Relaxed crystal structures

Li14ZnSn (P4/mmm), relaxed in r2SCAN:
{"group": "P4/mmm", "cell": {"a": 6.816, "c": 6.463}, "sites": [["Li", "1a", 0, 0, 0], ["Li", "1c", 0.5, 0.5, 0], ["Li", "2e", 0, 0.5, 0.5], ["Li", "2f", 0, 0.5, 0], ["Li", "8r", 0.2446, 0.2446, 0.2724], ["Zn", "1b", 0, 0, 0.5], ["Sn", "1d", 0.5, 0.5, 0.5]]}

Cs7LiSn8 (Pa-3), relaxed in r2SCAN:
{"group": "Pa-3", "cell": {"a": 14.515}, "sites": [["Li", "4a", 0, 0, 0], ["Cs", "4b", 0.5, 0.5, 0.5], ["Cs", "24d", 0.9553, 0.2735, 0.309], ["Sn", "8c", 0.1958, 0.1958, 0.1958], ["Sn", "24d", 0.1985, 0.0609, 0.0464]]}

Cs6MgSn8 (Pa-3), relaxed in r2SCAN:
{"group": "Pa-3", "cell": {"a": 14.644}, "sites": [["Mg", "4a", 0, 0, 0], ["Cs", "24d", 0.9521, 0.2484, 0.3247], ["Sn", "8c", 0.1878, 0.1878, 0.1878], ["Sn", "24d", 0.1909, 0.0722, 0.0271]]}

Cs6CaSn8 (Pa-3), relaxed in HSEsol:
{"group": "Pa-3", "cell": {"a": 14.594}, "sites": [["Ca", "4a", 0, 0, 0], ["Cs", "24d", 0.9544, 0.2471, 0.3281], ["Sn", "8c", 0.1964, 0.1964, 0.1964], ["Sn", "24d", 0.1995, 0.0799, 0.0378]]}
